Relaxed crystal structures

Y3Ni3Al3H (P-6), relaxed in r2SCAN:
{"group": "P-6", "cell": {"a": 7.138, "c": 3.742}, "sites": [["Y", "3j", 0.417, 0.0066, 0], ["Ni", "1a", 0, 0, 0], ["Ni", "1d", "1/3", "2/3", 0.5], ["Ni", "1f", "2/3", "1/3", 0.5], ["Al", "3k", 0.7653, -0.0024, 0.5], ["H", "1c", "1/3", "2/3", 0]]}

LaNiSi (P4/nmm), relaxed in r2SCAN:
{"group": "P4/nmm", "origin": 2, "cell": {"a": 4.152, "c": 7.025}, "sites": [["La", "2c", 0.25, 0.25, 0.6914], ["Ni", "2a", 0.75, 0.25, 0], ["Si", "2c", 0.25, 0.25, 0.1631]]}

YScNi (Fmmm), relaxed in PBE:
{"group": "Fmmm", "cell": {"a": 9.043, "b": 9.619, "c": 5.943}, "sites": [["Y", "8g", 0.1811, 0, 0], ["Sc", "8h", 0, 0.3191, 0], ["Ni", "8f", 0.25, 0.25, 0.25]]}

ScZrNi (Fmmm), relaxed in r2SCAN:
{"group": "Fmmm", "cell": {"a": 8.746, "b": 9.56, "c": 5.283}, "sites": [["Zr", "8g", 0.1701, 0, 0], ["Sc", "8h", 0, 0.3399, 0], ["Ni", "8f", 0.25, 0.25, 0.25]]}

YNiSi (Pnma), relaxed in PBE:
{"group": "Pnma", "cell": {"a": 6.886, "b": 4.159, "c": 7.185}, "sites": [["Y", "4c", -0.0082, 0.25, 0.7014], ["Ni", "4c", 0.1862, 0.25, 0.0816], ["Si", "4c", 0.8086, 0.25, 0.0882]]}

YNiSiH (P4/nmm), relaxed in r2SCAN:
{"group": "P4/nmm", "origin": 2, "cell": {"a": 3.873, "c": 7.294}, "sites": [["Y", "2c", 0.25, 0.25, 0.6652], ["Ni", "2a", 0.75, 0.25, 0], ["Si", "2c", 0.25, 0.25, 0.1624], ["H", "2b", 0.75, 0.25, 0.5]]}

LuYNi (Pnma), relaxed in r2SCAN:
{"group": "Pnma", "cell": {"a": 6.854, "b": 4.721, "c": 8.314}, "sites": [["Y", "4c", 0.0185, 0.25, 0.6685], ["Lu", "4c", 0.1386, 0.25, 0.082], ["Ni", "4c", 0.7494, 0.25, 0.0902]]}
